Relaxed surfaces of InAsZnTe (Pmn21)

Miller indices refer to the conventional cell with roughly a = 4.3 Å, b = 8.6 Å, c = 6.1 Å. A slab's termination, or an adsorbate's site, needn't be the most stable one. Unless it was free, the lattice is the bulk crystal's, which may come from another functional.

A (010) slab (4 As, 4 In, 4 Te and 4 Zn atoms), relaxed in r2SCAN+rVV10:
16
Lattice="4.2981 0 0 0 6.0861 0 0 0 29.4783" pbc="T T F"
Te 0 1.369 7.002
Zn 2.149 2.622 7.758
As 2.149 4.425 9.315
In 0 5.923 9.406
In 2.149 2.872 11.435
As 0 1.366 11.552
Zn 0 0.002 13.542
Te 2.149 4.548 13.737
Te 0 1.505 15.741
Zn 2.149 3.045 15.936
As 2.149 4.409 17.927
In 0 5.915 18.043
In 2.149 2.88 20.072
As 0 1.382 20.163
Zn 0 5.665 21.72
Te 2.149 4.412 22.477
